Relaxed point defects in AlGeGaZnN4 (I-4)

Each is one defect in a periodic cell, named by the atoms that it adds and removes. Nearby atoms may have rearranged, and its site needn't be the most stable one. Unless it was free, the lattice is the bulk crystal's, which may come from another functional.

Be in place of one Al atom (Al9BeGa10Ge10N40Zn10, charge +3, atomic moments summing to 1.4 μB), loosely relaxed in r2SCAN:
80
Lattice="-4.491 0 8.8016 -8.982 4.491 0 -6.7365 -6.7365 -4.4008" pbc="T T T"
N -7.32 -5.399 -3.764
N -10.208 -3.397 -3.348
Zn -13.494 -2.3 -2.255
Ge -11.238 -4.493 -2.225
Zn -8.984 -2.229 -2.221
Ge -11.215 -0.006 -2.185
Ge -6.613 -4.364 -2.124
N -10.12 -5.524 -1.11
N -12.308 -3.478 -1.085
N -7.835 -3.475 -1.095
N -10.144 -1.056 -1.076
N -14.603 -1.03 -1.104
N -5.649 -1.01 -1.054
N -12.308 1.019 -1.076
N -7.826 1.004 -1.078
Ga -15.651 -2.274 -0.072
Al -8.989 -4.497 -0.021
Ga -11.232 -2.26 -0.018
Ga -6.73 -2.222 0.012
Al -13.445 0.004 0.003
Al -8.985 -0.024 -0.005
Al -4.488 0 0.01
Ga -11.213 2.202 0.004
Ga -6.776 2.196 0.01
Be -9.022 4.023 0.001
N -16.911 -1.165 1.035
N -12.438 -1.167 1.05
N -7.989 3.293 1.037
N -10.001 -3.368 1.09
N -14.494 -3.336 1.065
N -5.531 -3.346 1.052
N -7.961 -1.181 1.07
N -3.463 -1.186 1.052
N -10.009 1.125 1.073
N -5.517 1.161 1.058
Ge -17.739 -2.481 1.956
Zn -11.314 -4.389 2.155
Ge -4.509 -2.272 2.185
Ge -13.488 -2.198 2.172
Ge -8.988 -2.242 2.202
Zn -15.714 0.008 2.205
Zn -11.218 -0.024 2.189
Zn -6.737 -0.009 2.192
Ge -8.965 2.194 2.182
Zn -2.393 -0.18 2.334
N -16.916 -3.257 3.35
N -7.913 -3.29 3.332
N -12.398 -3.205 3.319
N -14.575 -1.211 3.319
N -10.05 -1.213 3.333
N -5.571 -1.228 3.319
N -12.4 1.192 3.303
N -7.882 1.207 3.339
N -10.051 3.255 3.311
N -10.876 -5.487 4.123
Ga -13.553 -4.38 4.283
Al -15.729 -2.205 4.395
Al -11.232 -2.178 4.402
Al -6.721 -2.24 4.408
Ga -13.484 -0.001 4.398
Ga -8.95 -0.015 4.409
Ga -4.508 -0.001 4.375
Al -11.215 2.158 4.352
Al -6.72 2.232 4.393
Ga -8.913 -4.32 4.577
N -12.265 3.361 5.43
N -10.166 -3.264 5.535
N -16.78 -1.081 5.47
N -12.264 -1.067 5.471
N -7.713 -1.066 5.488
N -14.704 1.068 5.465
N -10.187 1.074 5.475
N -5.66 1.079 5.502
Ge -11.227 -0.008 6.605
Ge -6.671 -0.027 6.639
Zn -13.485 2.19 6.608
Zn -8.934 2.188 6.565
Zn -8.916 -2.153 6.662
N -7.783 1.016 7.747
N -5.615 -1.077 7.763

Be in place of one Al atom (Al9BeGa10Ge10N40Zn10, charge +2, atomic moments summing to 0.7 μB), loosely relaxed in r2SCAN:
80
Lattice="-4.491 0 8.8016 -8.982 4.491 0 -6.7365 -6.7365 -4.4008" pbc="T T T"
N -7.278 -5.394 -3.749
N -10.181 -3.424 -3.356
Zn -13.503 -2.288 -2.255
Ge -11.236 -4.49 -2.229
Ge -6.624 -4.384 -2.193
Zn -8.98 -2.236 -2.219
Ge -11.233 -0.01 -2.192
N -10.124 -5.531 -1.113
N -12.306 -3.476 -1.087
N -7.831 -3.488 -1.1
N -10.147 -1.055 -1.077
N -14.609 -1.023 -1.099
N -12.302 1.021 -1.063
N -7.833 1.008 -1.076
N -5.657 -1.005 -1.046
Ga -15.652 -2.263 -0.064
Al -8.99 -4.495 -0.025
Ga -11.23 -2.265 -0.006
Ga -6.739 -2.243 -0.006
Al -13.456 0.002 -0.003
Al -8.99 -0.026 -0.004
Al -4.492 0.007 0.003
Ga -11.209 2.218 0.002
Ga -6.786 2.213 0.011
Be -9.036 4.149 -0.019
N -16.92 -1.163 1.043
N -8.003 3.321 1.017
N -10.013 -3.384 1.098
N -5.538 -3.35 1.057
N -14.489 -3.332 1.068
N -12.44 -1.167 1.054
N -7.967 -1.192 1.067
N -3.472 -1.181 1.053
N -10.008 1.132 1.072
N -5.524 1.164 1.059
Ge -17.764 -2.465 1.978
Zn -11.28 -4.464 2.214
Ge -8.991 -2.258 2.209
Ge -4.515 -2.274 2.184
Ge -13.475 -2.21 2.188
Zn -15.725 0.009 2.222
Zn -11.22 -0.02 2.188
Zn -6.746 -0.014 2.186
Ge -8.964 2.217 2.168
Zn -2.371 -0.162 2.306
N -7.942 -3.316 3.35
N -12.376 -3.212 3.324
N -14.571 -1.216 3.323
N -10.051 -1.207 3.328
N -5.587 -1.24 3.32
N -12.398 1.201 3.306
N -7.884 1.22 3.328
N -10.051 3.266 3.311
N -16.91 -3.262 3.35
N -10.742 -5.466 4.071
Ga -13.475 -4.449 4.316
Al -6.749 -2.262 4.408
Al -15.715 -2.22 4.406
Al -11.214 -2.182 4.418
Ga -13.484 0.002 4.398
Ga -8.952 -0.007 4.401
Ga -4.519 -0.007 4.372
Al -11.209 2.17 4.355
Al -6.719 2.235 4.392
Ga -9.03 -4.411 4.545
N -12.271 3.363 5.431
N -16.769 -1.092 5.469
N -12.267 -1.06 5.473
N -7.719 -1.06 5.479
N -14.705 1.067 5.468
N -10.186 1.079 5.476
N -5.668 1.082 5.49
N -10.144 -3.223 5.563
Ge -11.227 -0.004 6.608
Ge -6.674 -0.027 6.631
Zn -13.498 2.204 6.616
Zn -8.932 2.198 6.574
Zn -8.908 -2.156 6.67
N -7.787 1.017 7.74
N -5.621 -1.062 7.764

Be in place of one Al atom (Al19BeGa20Ge20N80Zn20, charge -1), relaxed in r2SCAN:
160
Lattice="8.982 4.491 -8.8016 4.491 -8.982 -8.8016 -4.491 8.982 -8.8016" pbc="T T T"
N 7.898 3.272 -23.071
Al 6.74 2.249 -22.008
Al 6.739 6.735 -22.011
N 7.764 1.086 -20.934
N 5.709 3.404 -20.932
N 7.76 5.574 -20.932
N 5.712 7.896 -20.936
Ge 6.739 -0.001 -19.804
Zn 4.481 2.242 -19.801
Zn 8.986 2.246 -19.804
Ge 6.734 4.489 -19.803
Zn 4.488 6.738 -19.808
Ge 6.733 8.986 -19.801
N 7.824 -1.027 -18.675
N 5.654 1.024 -18.673
N 10.146 1.026 -18.672
N 3.319 3.454 -18.667
N 7.821 3.464 -18.672
N 5.647 5.513 -18.672
N 5.65 10.006 -18.674
Ga 11.267 -2.284 -17.597
Al 4.484 -0.002 -17.605
Al 8.992 -0.01 -17.603
Ga 2.208 2.206 -17.61
Ga 6.739 2.24 -17.602
Al 4.482 4.482 -17.604
Ga 6.732 6.735 -17.604
Al 4.489 8.99 -17.601
N 12.49 -3.381 -16.579
N 0.987 -1.111 -16.576
N 7.956 -3.33 -16.535
N 5.518 -1.161 -16.534
N 10.019 -1.173 -16.54
N 3.468 1.159 -16.533
N 7.961 1.155 -16.534
N 1.028 3.329 -16.53
N 5.518 3.328 -16.535
N 3.464 5.649 -16.531
N 7.956 5.652 -16.535
N 5.515 7.82 -16.533
N 3.464 10.144 -16.53
Zn 11.264 -4.483 -15.437
Ge 4.485 -2.245 -15.406
Ge 8.99 -2.247 -15.406
Zn 2.211 -0.008 -15.437
Zn 6.736 -0.004 -15.399
Ge -0.007 2.205 -15.438
Ge 4.488 2.241 -15.406
Ge 8.984 2.243 -15.403
Zn 2.242 4.481 -15.401
Zn 6.738 4.488 -15.403
Ge 4.491 6.734 -15.402
Zn 2.249 8.992 -15.401
Ge 4.499 11.268 -15.438
N 5.572 -3.27 -14.271
N 10.071 -3.276 -14.278
N 3.403 -1.215 -14.277
N 7.901 -1.222 -14.271
N 1.085 1.219 -14.27
N 5.577 1.22 -14.27
N 10.069 1.217 -14.274
N -1.079 3.256 -14.284
N 3.412 3.27 -14.267
N 7.899 3.268 -14.274
N 1.084 5.711 -14.271
N 5.577 5.709 -14.272
N 3.408 7.762 -14.271
N 1.079 10.202 -14.266
N 5.571 10.216 -14.284
Ga 4.493 -4.495 -13.197
Ga 8.986 -4.49 -13.207
Al 2.244 -2.245 -13.209
Al 6.737 -2.246 -13.202
Ga 0.001 0 -13.209
Ga 4.488 -0.002 -13.206
Ga 8.981 0.003 -13.198
Al 2.243 2.242 -13.206
Al 6.738 2.247 -13.196
Ga -0.004 4.479 -13.213
Ga 4.503 4.486 -13.191
Al 2.246 6.736 -13.203
Al 6.74 6.733 -13.198
Ga -0.012 8.986 -13.191
Ga 4.495 8.994 -13.213
N 5.707 -5.58 -12.127
N 3.271 -3.406 -12.134
N 7.761 -3.41 -12.134
N 1.223 -1.084 -12.13
N 5.713 -1.082 -12.133
N 3.274 1.086 -12.13
N 7.767 1.088 -12.127
N 1.219 3.405 -12.133
N 5.726 3.411 -12.121
N -1.22 5.57 -12.138
N 3.272 5.574 -12.134
N 7.763 5.576 -12.135
N 1.22 7.899 -12.134
N 5.712 7.903 -12.138
N -1.235 10.062 -12.12
Zn 4.499 -6.772 -10.968
Ge 2.25 -4.496 -10.999
Ge 6.736 -4.498 -10.999
Zn 4.495 -2.247 -11.005
Ge 2.249 0.001 -11.001
Ge 6.738 0.007 -10.998
Zn -0.003 2.245 -11.002
Zn 4.501 2.249 -10.999
Zn 8.974 2.282 -10.967
Ge 2.244 4.491 -11.002
Ge 6.777 4.483 -10.966
Zn -0.01 6.74 -11.004
Zn 4.502 6.733 -11.004
Ge -2.286 8.989 -10.966
N 3.332 -5.515 -9.872
N 5.653 -3.465 -9.87
N 3.336 -1.023 -9.87
N 7.821 -1.027 -9.87
N 1.161 1.026 -9.87
N 5.664 1.036 -9.865
N -1.163 3.464 -9.87
N 3.329 3.467 -9.871
N 1.159 5.518 -9.873
N 5.653 5.518 -9.875
N -1.162 7.954 -9.874
N 5.601 -7.997 -9.826
N 7.871 3.506 -9.828
Be 4.491 -8.977 -8.801
Al 4.493 -4.499 -8.799
Ga 2.251 -2.245 -8.802
Ga 6.737 -2.246 -8.801
Al 0 0 -8.801
Al 4.501 0.009 -8.802
Ga 2.244 2.25 -8.8
Ga 6.775 2.285 -8.809
Al -0.009 4.5 -8.801
Al 4.499 4.492 -8.804
Ga 2.246 6.736 -8.802
Ga -2.284 6.774 -8.794
N 3.468 -3.329 -7.731
N 1.027 -1.161 -7.733
N 5.519 -1.159 -7.73
N 3.465 1.163 -7.733
N 1.023 3.336 -7.732
N 5.516 3.332 -7.73
N -1.036 5.663 -7.738
Zn 2.25 -4.501 -6.603
Ge 4.492 -2.243 -6.6
Zn 2.245 0.003 -6.601
Ge -0.001 2.248 -6.602
Ge 4.495 2.249 -6.604
Zn -2.249 4.501 -6.604
Zn 2.247 4.495 -6.597
N 3.405 -1.219 -5.47
N 1.084 1.222 -5.472
N -1.086 3.273 -5.472
N 3.406 3.27 -5.469
Al 2.242 -2.243 -4.396
Ga 0 0 -4.394
Al 2.244 2.243 -4.394
N 1.22 -1.085 -3.333
